Relaxed structures from a DFT study of an O vacancy near the interface of HfO2/SiO2 on Si(001)

They can include metastable forms and reference structures, such as a clean host or a free molecule. Learned potentials proposed many of the starting structures, and made any amorphous part.

A reaction's end (FH5Hf33O129Si122), relaxed in r2SCAN:
290
Lattice="10.8885 0 0 0 10.8885 0 1.0762 -0.3654 37.9438" pbc="T T T"
O 2.883 2.745 0.136
O 8.349 8.126 0.186
Si 9.493 9.282 0.241
Si 4.065 3.869 0.267
Si 1.621 1.748 0.409
Si 2.039 7.067 0.359
Si 4.14 9.407 0.411
Si 7.231 6.985 0.483
Si 7.544 1.813 0.554
Si 9.218 3.598 0.595
Si 0.279 8.169 1.53
Si 2.864 0.072 1.61
Si 5.711 2.802 1.643
Si 8.525 0.038 1.703
Si 3.068 5.483 1.707
Si 5.672 8.216 1.738
Si 0.138 2.787 1.849
Si 8.345 5.405 1.79
Si 4.311 1.401 2.974
Si 9.824 6.817 2.994
Si 1.567 9.552 2.994
Si 7.076 9.595 3.044
Si 1.602 4.181 3.066
Si 4.381 6.825 3.123
Si 9.822 1.316 3.188
Si 6.965 4.125 3.154
Si 5.674 0.053 4.385
Si 8.391 2.731 4.44
Si 2.972 2.765 4.379
Si 0.259 5.516 4.44
Si 2.955 8.214 4.385
Si 8.448 8.193 4.374
Si 0.299 -0.025 4.492
Si 5.688 5.493 4.534
Si 1.649 1.398 5.795
Si 7.026 1.391 5.788
Si 4.296 4.11 5.809
Si 9.777 4.117 5.779
Si 1.613 6.873 5.788
Si 7.101 6.862 5.813
Si 9.782 9.528 5.804
Si 4.329 9.568 5.768
Si 8.411 0.032 7.126
Si 0.26 2.757 7.143
Si 5.686 2.762 7.149
Si 2.959 5.505 7.146
Si 2.997 0.046 7.17
Si 8.442 5.477 7.176
Si 0.257 8.191 7.175
Si 5.708 8.221 7.151
Si 4.362 1.411 8.535
Si 9.765 1.394 8.5
Si 1.608 4.15 8.503
Si 7.049 4.111 8.52
Si 4.343 6.84 8.515
Si 1.623 9.557 8.523
Si 7.077 9.581 8.517
Si 9.794 6.842 8.551
Si 3.005 2.822 9.848
Si 11.104 0.006 9.855
Si 5.747 0.063 9.885
Si 8.398 2.742 9.888
Si 5.706 5.483 9.889
Si 11.152 5.484 9.903
Si 3.008 8.213 9.894
Si 8.417 8.213 9.895
Si 1.614 1.418 11.085
Si 9.732 4.143 11.224
Si 4.425 9.575 11.232
Si 7.074 1.384 11.326
Si 4.368 4.139 11.293
Si 1.635 6.852 11.258
Si 7.045 6.862 11.258
Si 9.751 9.562 11.301
Si 3.029 0.131 12.414
Si 11.112 2.703 12.438
Si 8.402 5.531 12.628
Si 3.033 5.551 12.642
Si 11.149 8.199 12.626
Si 8.367 -0.03 12.746
Si 5.726 2.77 12.69
Si 5.762 8.232 12.691
Si 1.591 4.066 13.726
Si 1.721 9.655 13.744
Si 9.817 1.38 13.918
Si 4.344 1.332 13.963
Si 9.787 6.864 14.04
Si 7.058 4.185 14.054
Si 4.318 6.977 14.088
Si 7.097 9.482 14.283
Si 0.581 0.236 15.131
Si 2.671 2.53 15.077
Si 11.006 5.193 15.104
Si 8.76 3.01 15.196
Si 3.301 8.82 15.25
Si 5.147 10.424 15.299
Si 5.921 5.835 15.364
O 1.605 1.413 15.623
O 9.905 4.089 15.697
Si 8.371 7.843 15.74
O 7.135 6.762 15.962
H 0.916 5.796 16.194
O 3.077 3.345 16.429
O 8.148 2.247 16.51
O 11.147 10.289 16.508
H 5.378 -0.004 16.699
O 5.079 5.442 16.725
O 2.446 8.687 16.678
Si 1.207 9.385 17.489
O 6.497 3.641 17.945
O 9.97 5.917 17.924
Si 7.868 2.759 18.017
Si 2.555 3.368 17.961
Si 9.641 7.514 18.031
O 1.056 4.004 18.08
Si 5.25 4.623 18.081
O 11.08 8.269 18.073
O 9.239 3.482 18.498
O 2.639 1.882 18.556
Si 10.485 4.536 18.632
O 3.803 4.193 18.655
O 1.844 10.259 18.689
O 7.419 1.574 18.973
O 5.856 5.61 19.312
H 5.557 6.634 19.32
F 5.25 7.911 19.409
Si 2.007 0.755 19.521
O 8.894 7.768 19.502
O 11.415 1.323 19.89
O 6.61 10.211 19.985
O 10.696 4.813 20.198
Si 7.495 0.635 20.274
O 9.086 0.312 20.428
O 2.876 0.554 20.857
Si 6.361 5.11 20.894
O 7.796 4.442 20.993
Si 10.352 1.066 21.054
Si 9.088 7.993 21.119
Hf 5.867 8.798 21.12
O 5.217 4.078 21.391
O 6.304 6.583 21.535
O 10.28 8.912 21.54
O 3.263 5.763 21.643
O 7.056 1.317 21.66
Hf 9.699 4.493 21.815
O 10.02 2.449 21.904
O 7.726 8.554 21.917
O 9.196 6.573 21.969
O 4.122 8.244 22.028
O 2.782 3.133 22.139
O 1.518 7.683 22.121
Si 3.833 4.339 22.178
O 10.97 0.264 22.319
Si 2.972 7.163 22.395
O 5.24 10.366 22.52
Hf 3.129 0.985 22.778
O 11.268 4.836 23.122
Hf 11.509 9.208 23.087
Hf 7.53 6.675 23.324
O 2.492 9.949 23.298
Hf 6.498 0.852 23.5
O 4.846 1.996 23.578
O 1.557 1.787 23.722
O 3.8 4.577 23.828
O 6.444 5.004 23.78
O 8.829 4.881 23.908
Hf 10.398 1.521 23.956
O 8.382 1.982 24.006
O 3.287 7.151 24.062
O 5.843 7.592 24.083
Hf 4.42 9.175 24.068
Hf 1.802 3.8 24.155
O 11.427 7.804 24.634
Hf 10.398 6.015 24.739
O 10.589 10.575 24.717
O 8.711 7.459 24.769
O 6.214 10.12 24.827
O 3.701 0.33 25.027
Hf 7.477 3.598 24.985
Hf 5.004 5.895 24.974
O 10.961 3.073 25.24
O 6.536 1.652 25.517
O 1.343 5.459 25.468
Hf 4.504 2.194 25.706
O 2.677 3.004 25.886
O 5.561 3.998 25.902
Hf 2.129 7.303 25.987
O 3.676 8.764 25.987
O 6.685 6.244 26.308
O 3.735 6.007 26.503
O 8.57 9.756 26.511
O 9.741 5.976 26.602
Hf 6.781 -0.256 26.706
O 1.425 0.763 26.824
Hf 8.265 7.576 26.77
O 1.245 9.102 26.847
Hf 10.492 10.404 26.771
O 7.964 3.733 26.883
Hf 2.991 10.455 26.866
O 9.901 1.44 27.009
Hf 0.913 2.705 27.144
O 4.66 0.866 27.331
O 6.454 8.808 27.529
Hf 6.485 4.899 27.88
O 9.944 7.928 28.004
O 1.923 6.894 28.059
O 7.236 1.111 28.157
O 10.356 3.898 28.189
O 2.212 3.784 28.312
Hf 8.844 2.473 28.353
O 4.883 3.644 28.431
Hf 3.353 5.465 28.483
O 7.992 6.158 28.548
Hf 9.924 5.841 28.743
O 5.202 6.376 28.835
O 2.75 9.707 28.834
O 10.594 10.321 28.86
Hf 11.7 8.499 28.955
Hf 5.573 1.851 29.186
O 0.908 1.855 29.337
O 7.278 3.452 29.387
Hf 5.744 8.323 29.369
O 5.38 10.477 29.651
O 3.704 1.493 29.886
O 11.044 6.929 30.099
Hf 2.34 2.961 30.191
O 9.253 1.861 30.251
O 2.891 5.101 30.375
O 7.362 8.216 30.352
Hf 3.566 10.347 30.498
Hf 10.88 0.48 30.566
O 9.523 4.649 30.735
O 4.379 8.458 30.868
O 0.923 9.352 30.864
O 5.837 2.484 31.224
Hf 7.91 3.231 31.375
O 1.927 0.849 31.6
O 1.044 3.678 31.648
Si 7.7 8.404 31.921
Si 10.565 4.494 31.953
O 3.494 3.371 32.063
O 7.064 4.914 32.071
Hf 11.157 7.859 32.12
O 2.386 7.2 32.247
O 9.163 7.843 32.179
O 9.871 0.084 32.265
O 7.451 9.947 32.313
Si 4.822 2.586 32.503
Hf 2.505 5.173 32.454
O 7.803 1.703 32.622
O 11.225 5.808 32.61
O 6.494 7.581 32.737
O 3.195 9.828 32.685
Si 8.401 0.242 32.916
O 4.247 1.107 32.884
O 4.72 5.936 32.94
Hf 4.048 7.945 32.937
Si 2.734 0.466 32.984
O 9.758 3.586 33.066
Si 6.371 5.93 33.085
O 5.439 3.301 33.834
O 11.193 8.711 33.913
O 1.924 0.773 34.314
O 2.432 5.202 34.419
O 8.263 0.067 34.543
O 7.186 5.838 34.499
Si 9.983 3.439 34.723
O 3.412 7.624 34.801
O 11.508 2.88 35.069
O 9.258 7.468 35.235
O 3.489 2.539 35.327
O 8.788 2.513 35.257
O 9.637 4.914 35.279
Si 10.757 8.139 35.349
Si 1.958 1.954 35.438
Si 5.116 2.794 35.366
Si 2.443 6.461 35.432
O 6.201 1.567 35.524
Si 8.485 6.062 35.464
Si 7.815 1.242 35.557
O 11.824 6.985 35.729
O 5.45 3.81 36.603
O 10.816 9.232 36.586
O 1.876 1.274 36.91
O 2.886 5.909 36.9
O 7.873 6.006 36.972
O 8.169 0.789 37.06
H 5.867 9.617 37.146
H 10.783 3.66 37.212
O 4.136 7.905 37.874

A reaction's end (FH5Hf33O129Si122), relaxed in r2SCAN:
290
Lattice="10.8885 0 0 0 10.8885 0 1.0762 -0.3654 37.9438" pbc="T T T"
O 2.81 2.781 0.123
O 8.265 8.166 0.163
Si 9.425 9.306 0.227
Si 4 3.894 0.26
Si 1.558 1.772 0.399
Si 1.963 7.08 0.355
Si 4.048 9.427 0.361
Si 7.48 1.837 0.542
Si 7.163 7.009 0.459
Si 9.143 3.621 0.562
Si 0.197 8.184 1.504
Si 2.786 0.09 1.573
Si 5.637 2.819 1.615
Si 8.452 0.062 1.679
Si 2.997 5.506 1.692
Si 5.581 8.238 1.682
Si 0.057 2.811 1.815
Si 8.269 5.426 1.756
Si 4.223 1.423 2.929
Si 1.511 4.21 3.024
Si 9.734 6.841 2.953
Si 1.478 9.578 2.953
Si 6.976 9.622 2.982
Si 6.88 4.153 3.115
Si 4.298 6.86 3.087
Si 9.737 1.346 3.157
Si 5.576 0.072 4.326
Si 2.873 2.786 4.318
Si 2.857 8.239 4.338
Si 8.339 8.218 4.301
Si 0.205 -0.003 4.447
Si 8.295 2.756 4.396
Si 0.161 5.54 4.39
Si 5.596 5.52 4.486
Si 1.549 1.43 5.733
Si 6.916 1.413 5.723
Si 4.188 4.134 5.738
Si 9.675 4.149 5.722
Si 1.504 6.9 5.728
Si 7.002 6.9 5.747
Si 4.225 9.6 5.707
Si 9.658 9.551 5.726
Si 8.292 0.05 7.052
Si 2.889 0.077 7.098
Si 5.566 2.779 7.071
Si 11.043 2.787 7.075
Si 2.842 5.519 7.07
Si 8.331 5.515 7.099
Si 5.598 8.25 7.077
Si 11.006 8.212 7.088
Si 9.642 1.426 8.402
Si 1.498 4.173 8.441
Si 6.922 4.15 8.408
Si 4.219 6.866 8.413
Si 1.469 9.597 8.401
Si 6.953 9.611 8.448
Si 4.24 1.443 8.467
Si 9.677 6.863 8.484
Si 2.83 8.232 9.729
Si 5.614 0.093 9.811
Si 10.984 0.054 9.753
Si 2.883 2.843 9.794
Si 8.275 2.793 9.755
Si 5.562 5.491 9.777
Si 11.034 5.5 9.837
Si 8.291 8.234 9.813
Si 1.472 1.45 11.027
Si 9.616 4.131 11.133
Si 6.901 6.851 11.127
Si 4.191 9.592 11.052
Si 6.947 1.484 11.191
Si 4.239 4.177 11.227
Si 1.525 6.888 11.158
Si 9.636 9.612 11.177
Si 2.867 0.135 12.337
Si 10.98 2.717 12.412
Si 5.467 8.191 12.42
Si 8.26 0.09 12.547
Si 8.264 5.509 12.493
Si 11.046 8.255 12.493
Si 5.611 2.826 12.621
Si 2.888 5.579 12.575
Si 1.427 4.138 13.701
Si 6.733 9.621 13.737
Si 1.584 9.668 13.717
Si 4.176 1.392 13.841
Si 9.645 6.904 13.809
Si 9.706 1.367 13.905
Si 6.972 4.208 14.014
Si 4.197 6.966 14.028
Si 2.552 2.59 15.02
Si 8.018 8.152 14.952
Si 10.819 5.299 15.05
Si 5.003 10.472 15.112
Si 0.491 0.238 15.17
Si 8.675 3.023 15.176
Si 3.206 8.827 15.174
Si 5.891 5.913 15.306
O 1.48 1.481 15.57
O 9.755 4.178 15.656
O 7.032 7.05 15.665
F 8.661 9.144 16.038
H 0.709 5.938 16.134
O 3.123 3.318 16.36
H 5.457 -0.036 16.48
O 8.212 2.206 16.515
O 11.204 10.325 16.594
O 2.447 8.686 16.653
O 5.301 5.478 16.762
H 8.822 7.599 17.481
Si 1.256 9.383 17.54
Si 2.745 3.306 17.934
Si 7.979 2.675 18.047
O 6.638 3.58 17.977
O 1.224 3.858 18.135
Si 5.457 4.667 18.145
O 10.309 5.793 18.19
O 11.193 8.265 18.217
Si 9.882 7.331 18.42
O 2.853 1.808 18.517
O 9.385 3.353 18.537
O 3.977 4.153 18.591
O 1.96 10.236 18.725
Si 10.682 4.334 18.764
O 7.554 1.443 18.986
O 6.017 5.589 19.356
Si 2.179 0.743 19.522
O 0.716 1.355 19.928
O 9.186 7.561 19.886
O 6.855 9.992 20.033
Si 7.685 0.494 20.282
O 10.874 4.53 20.346
O 9.295 0.253 20.453
O 3.062 0.549 20.858
Si 6.465 5.158 20.857
Si 10.548 1.03 21.088
O 7.921 4.513 21.113
Si 9.294 7.925 21.444
Hf 6.104 8.743 21.35
O 5.353 4.124 21.468
O 6.47 6.61 21.593
O 7.21 1.151 21.674
O 3.307 5.721 21.696
O 10.375 8.986 21.785
Hf 9.784 4.403 21.914
O 4.243 8.178 21.905
O 10.107 2.36 21.983
O 2.911 3.103 22.163
Si 3.945 4.325 22.211
O 1.628 7.698 22.16
O 7.916 8.488 22.194
O 11.266 0.285 22.34
O 9.458 6.527 22.3
Si 3.084 7.158 22.393
O 5.512 10.21 22.6
Hf 3.202 1.016 22.777
O 11.354 4.769 23.21
Hf 0.811 9.227 23.2
O 2.713 9.93 23.303
Hf 7.622 6.576 23.439
Hf 6.659 0.802 23.553
O 4.963 1.889 23.584
O 1.69 1.799 23.804
O 3.898 4.542 23.875
O 6.515 4.936 23.87
Hf 10.524 1.511 23.993
O 8.912 4.796 24.044
O 8.485 1.925 24.062
O 3.402 7.167 24.071
O 5.929 7.556 24.119
Hf 1.912 3.804 24.236
Hf 4.519 9.158 24.166
O 11.538 7.8 24.698
Hf 10.48 6.013 24.765
O 10.715 10.567 24.753
O 8.783 7.424 24.86
O 6.287 10.109 24.922
Hf 5.08 5.863 25.03
O 3.78 0.295 25.11
Hf 7.556 3.547 25.068
O 11.059 3.026 25.302
O 1.426 5.449 25.514
O 6.627 1.627 25.57
Hf 4.585 2.15 25.734
O 2.777 2.987 25.96
O 5.633 3.96 25.986
Hf 2.212 7.284 26.052
O 3.766 8.737 26.062
O 6.749 6.227 26.357
O 3.805 5.982 26.547
O 9.85 5.966 26.649
O 8.655 9.742 26.555
Hf 8.343 7.555 26.837
Hf 10.572 10.389 26.821
Hf 6.878 10.617 26.786
O 1.504 0.741 26.879
O 1.331 9.089 26.901
Hf 3.071 10.442 26.938
O 8.041 3.722 26.956
O 9.965 1.417 27.064
Hf 0.986 2.679 27.201
O 4.732 0.88 27.391
O 6.533 8.794 27.583
Hf 6.552 4.885 27.933
O 1.999 6.879 28.108
O 10.018 7.92 28.056
O 7.305 1.102 28.225
O 10.432 3.876 28.235
Hf 8.921 2.458 28.412
O 2.272 3.768 28.36
O 4.935 3.666 28.514
Hf 3.43 5.436 28.536
O 8.069 6.14 28.582
Hf 10.002 5.817 28.777
O 5.267 6.371 28.88
O 2.813 9.693 28.9
O 10.66 10.307 28.897
Hf 0.879 8.481 29.005
Hf 5.627 1.855 29.227
O 0.953 1.834 29.368
O 7.332 3.431 29.43
Hf 5.786 8.314 29.409
O 5.441 10.471 29.693
O 3.754 1.487 29.922
O 11.113 6.904 30.138
Hf 2.377 2.942 30.232
O 9.313 1.856 30.31
O 2.928 5.092 30.415
O 7.407 8.189 30.376
Hf 10.924 0.46 30.612
Hf 3.637 10.349 30.551
O 9.556 4.648 30.746
O 4.426 8.454 30.914
O 0.943 9.337 30.91
O 5.867 2.481 31.258
Hf 7.948 3.222 31.417
O 1.963 0.838 31.621
O 1.063 3.664 31.675
Si 7.726 8.376 31.948
Si 10.588 4.486 31.968
O 3.507 3.352 32.096
O 7.075 4.909 32.068
Hf 11.177 7.841 32.15
O 9.184 7.806 32.21
O 9.895 0.064 32.299
O 2.403 7.192 32.274
O 7.478 9.921 32.33
Si 4.843 2.576 32.525
Hf 2.523 5.163 32.48
O 7.816 1.678 32.641
O 11.245 5.79 32.644
O 3.222 9.818 32.722
O 6.506 7.565 32.754
Si 8.419 0.219 32.936
O 4.274 1.093 32.904
Si 2.758 0.455 33.012
O 4.725 5.92 32.953
Hf 4.065 7.932 32.971
O 9.745 3.581 33.061
Si 6.375 5.913 33.086
O 5.448 3.309 33.85
O 11.199 8.721 33.925
O 1.919 0.765 34.32
O 2.43 5.187 34.441
O 7.183 5.812 34.497
O 8.254 0.052 34.56
Si 9.964 3.433 34.723
O 3.413 7.605 34.827
O 11.491 2.879 35.05
O 9.248 7.464 35.223
O 3.472 2.536 35.317
O 8.765 2.51 35.251
O 9.63 4.911 35.273
Si 1.939 1.958 35.429
Si 5.098 2.798 35.372
Si 2.426 6.45 35.446
Si 10.742 8.144 35.35
O 6.177 1.566 35.526
Si 8.477 6.058 35.457
Si 7.79 1.239 35.552
O 11.809 6.989 35.731
O 5.415 3.823 36.601
O 10.779 9.243 36.576
O 1.828 1.283 36.897
O 2.838 5.884 36.914
O 7.842 6.007 36.951
O 8.13 0.787 37.055
H 5.761 9.633 37.088
H 10.714 3.672 37.179
O 4.033 7.93 37.843

A reaction's end (FH5Hf33O129Si122), relaxed in r2SCAN:
290
Lattice="10.8885 0 0 0 10.8885 0 1.0762 -0.3654 37.9438" pbc="T T T"
O 2.881 2.724 0.133
O 8.348 8.106 0.19
Si 4.059 3.851 0.276
Si 9.488 9.265 0.253
Si 1.615 1.732 0.409
Si 2.031 7.048 0.362
Si 4.134 9.385 0.419
Si 7.226 6.968 0.49
Si 7.536 1.796 0.557
Si 9.21 3.578 0.601
Si 0.272 8.147 1.538
Si 2.854 0.05 1.612
Si 5.703 2.78 1.65
Si 8.512 0.018 1.708
Si 3.056 5.461 1.712
Si 5.664 8.193 1.747
Si 8.336 5.383 1.796
Si 0.131 2.764 1.852
Si 4.303 1.375 2.979
Si 9.817 6.792 3
Si 1.562 9.527 3.001
Si 1.594 4.155 3.072
Si 4.373 6.798 3.129
Si 7.068 9.57 3.052
Si 9.814 1.291 3.192
Si 6.958 4.099 3.161
Si 5.664 0.025 4.392
Si 2.963 2.737 4.384
Si 8.383 2.702 4.447
Si 0.25 5.487 4.447
Si 2.947 8.186 4.392
Si 8.44 8.165 4.38
Si 5.679 5.464 4.54
Si 0.29 10.835 4.497
Si 1.642 1.368 5.8
Si 7.019 1.359 5.796
Si 4.288 4.079 5.815
Si 9.771 4.085 5.787
Si 1.606 6.841 5.795
Si 7.094 6.83 5.819
Si 4.322 9.537 5.776
Si 9.774 9.497 5.809
Si 8.402 -0.005 7.134
Si 2.989 0.014 7.176
Si 0.252 2.723 7.151
Si 5.676 2.729 7.155
Si 8.433 5.443 7.182
Si 2.95 5.47 7.154
Si 0.247 8.157 7.18
Si 5.7 8.187 7.158
Si 4.355 1.376 8.541
Si 9.758 1.356 8.507
Si 1.601 4.112 8.513
Si 7.041 4.074 8.526
Si 4.338 6.803 8.522
Si 1.614 9.521 8.526
Si 7.072 9.541 8.527
Si 9.787 6.805 8.557
Si 5.74 0.026 9.89
Si 11.096 -0.035 9.862
Si 8.39 2.702 9.894
Si 2.999 2.783 9.859
Si 5.699 5.442 9.896
Si 11.142 5.444 9.912
Si 2.998 8.177 9.894
Si 8.41 8.168 9.908
Si 1.606 1.374 11.093
Si 9.72 4.102 11.233
Si 4.417 9.536 11.23
Si 7.07 1.341 11.334
Si 4.366 4.098 11.305
Si 1.63 6.814 11.259
Si 7.038 6.811 11.272
Si 9.747 9.517 11.31
Si 3.024 0.087 12.421
Si 11.103 2.661 12.442
Si 3.027 5.515 12.643
Si 11.145 8.151 12.634
Si 5.727 2.725 12.702
Si 8.39 5.475 12.653
Si 5.751 8.193 12.685
Si 8.357 -0.082 12.754
Si 1.586 4.027 13.722
Si 1.721 9.604 13.751
Si 9.818 1.323 13.92
Si 4.341 1.289 13.969
Si 9.784 6.814 14.05
Si 7.047 4.127 14.095
Si 4.318 6.936 14.086
Si 7.089 9.417 14.284
Si 0.596 0.196 15.133
Si 2.675 2.504 15.075
Si 11.003 5.141 15.112
Si 8.771 2.946 15.214
Si 3.304 8.775 15.259
Si 5.147 10.376 15.296
Si 5.904 5.795 15.387
O 1.605 1.388 15.609
O 9.908 4.03 15.717
Si 8.365 7.798 15.741
O 7.144 6.704 15.961
H 0.919 5.743 16.197
O 3.064 3.33 16.42
O 11.192 10.267 16.52
O 8.22 2.14 16.567
H 5.376 -0.049 16.696
O 5.036 5.453 16.731
O 2.471 8.651 16.705
H 8.309 0.507 16.826
F 8.318 10.48 17.073
Si 1.226 9.354 17.507
O 6.486 3.627 17.775
O 9.972 5.899 17.917
Si 7.831 2.773 18.033
Si 2.572 3.359 17.961
Si 9.637 7.5 18.021
O 1.054 3.974 18.087
Si 5.277 4.662 18.109
O 11.086 8.244 18.078
O 2.637 1.861 18.544
O 9.206 3.485 18.525
Si 10.484 4.521 18.627
O 3.82 4.167 18.653
O 1.864 10.226 18.715
O 7.327 1.613 19.01
O 5.917 5.566 19.286
Si 2.011 0.743 19.517
O 8.909 7.755 19.511
O 11.415 1.303 19.884
O 6.588 10.124 19.957
Si 7.468 0.585 20.239
O 10.702 4.81 20.191
O 9.07 0.306 20.364
Si 6.353 5.202 20.803
O 2.879 0.578 20.866
Si 10.324 1.06 21.024
O 7.796 4.541 21.064
Si 9.152 8.009 21.111
Hf 5.955 8.837 21.289
O 5.258 4.165 21.436
O 6.339 6.684 21.486
O 10.35 8.945 21.47
O 3.23 5.773 21.642
O 7.054 1.218 21.657
Hf 9.692 4.5 21.795
O 9.988 2.449 21.869
O 4.106 8.255 21.86
O 9.267 6.609 21.997
O 7.83 8.605 21.977
O 1.514 7.7 22.122
O 2.823 3.157 22.158
Si 3.86 4.381 22.183
O 10.93 0.278 22.313
Si 2.981 7.199 22.346
O 5.34 10.308 22.563
Hf 3.115 1.043 22.775
O 11.263 4.839 23.121
Hf 11.522 9.236 23.065
Hf 7.559 6.673 23.29
O 2.519 9.968 23.266
Hf 6.541 0.868 23.536
O 4.87 1.983 23.576
O 1.539 1.82 23.69
O 3.806 4.624 23.837
O 6.446 5.046 23.796
Hf 10.389 1.552 23.935
O 8.833 4.899 23.912
O 8.37 2.012 23.992
O 3.313 7.227 24.022
O 5.85 7.647 24.008
Hf 1.808 3.838 24.147
Hf 4.394 9.211 24.102
O 11.426 7.844 24.623
Hf 10.4 6.049 24.715
O 10.595 10.619 24.715
O 8.699 7.476 24.758
O 6.181 10.164 24.881
O 3.677 0.352 25.026
Hf 7.473 3.637 24.988
Hf 5.014 5.952 24.96
O 10.968 3.09 25.235
O 1.349 5.496 25.445
O 6.551 1.692 25.537
Hf 4.513 2.22 25.705
O 2.681 3.02 25.871
O 5.558 4.034 25.902
Hf 2.122 7.334 25.982
O 3.683 8.787 26.006
O 6.67 6.293 26.305
O 3.73 6.045 26.484
O 8.569 9.788 26.506
O 9.755 6.014 26.588
Hf 6.781 -0.23 26.746
O 1.425 0.792 26.831
Hf 8.268 7.606 26.759
O 1.247 9.134 26.843
Hf 10.491 10.438 26.766
O 7.966 3.776 26.883
Hf 2.988 10.488 26.88
O 9.897 1.471 27.018
Hf 0.909 2.732 27.136
O 4.661 0.897 27.328
O 6.468 8.828 27.543
Hf 6.481 4.933 27.872
O 1.909 6.917 28.045
O 9.942 7.961 28
O 7.238 1.149 28.176
O 10.361 3.933 28.183
O 2.217 3.805 28.296
Hf 8.847 2.514 28.359
O 4.882 3.674 28.427
Hf 3.346 5.492 28.469
O 7.994 6.189 28.531
Hf 9.926 5.875 28.733
O 5.194 6.402 28.828
O 2.745 9.733 28.842
O 10.595 10.349 28.856
Hf 11.694 8.529 28.956
Hf 5.573 1.893 29.191
O 0.904 1.886 29.334
O 7.275 3.491 29.388
Hf 5.745 8.34 29.377
O 5.381 10.496 29.64
O 3.705 1.52 29.882
O 11.041 6.956 30.095
Hf 2.338 2.988 30.183
O 9.254 1.895 30.252
O 2.883 5.129 30.36
O 7.358 8.22 30.361
Hf 3.575 10.372 30.501
Hf 10.879 0.507 30.565
O 9.521 4.676 30.733
O 4.382 8.484 30.873
O 0.91 9.377 30.865
O 5.836 2.513 31.224
Hf 7.911 3.26 31.379
O 1.924 0.872 31.593
O 1.043 3.704 31.642
Si 10.564 4.517 31.949
Si 7.696 8.423 31.928
O 3.494 3.401 32.052
O 7.062 4.941 32.073
Hf 11.152 7.885 32.125
O 2.383 7.226 32.245
O 9.159 7.865 32.187
O 9.867 0.107 32.259
O 7.447 9.971 32.302
Hf 2.502 5.2 32.446
Si 4.817 2.612 32.502
O 7.799 1.726 32.617
O 11.223 5.832 32.605
O 3.192 9.851 32.683
O 6.491 7.606 32.752
Si 8.396 0.264 32.91
O 4.241 1.131 32.872
O 4.715 5.96 32.936
Hf 4.043 7.968 32.946
Si 2.728 0.489 32.98
O 9.757 3.605 33.061
Si 6.366 5.953 33.09
O 5.431 3.321 33.838
O 11.186 8.725 33.921
O 1.916 0.79 34.308
O 2.429 5.213 34.409
O 8.259 0.08 34.534
O 7.178 5.851 34.504
Si 9.98 3.45 34.721
O 3.404 7.632 34.804
O 11.504 2.893 35.068
O 9.25 7.476 35.239
O 3.483 2.547 35.325
O 8.785 2.522 35.251
O 9.632 4.924 35.276
Si 1.953 1.964 35.439
Si 5.111 2.802 35.368
Si 2.437 6.464 35.432
Si 10.75 8.144 35.355
O 6.198 1.576 35.515
Si 8.478 6.069 35.469
Si 7.812 1.252 35.554
O 11.817 6.986 35.723
O 5.445 3.807 36.613
O 10.811 9.226 36.599
O 1.87 1.273 36.906
O 2.876 5.901 36.895
O 7.867 5.999 36.974
O 8.164 0.79 37.053
H 10.771 3.639 37.216
H 5.864 9.593 37.156
O 4.132 7.883 37.879
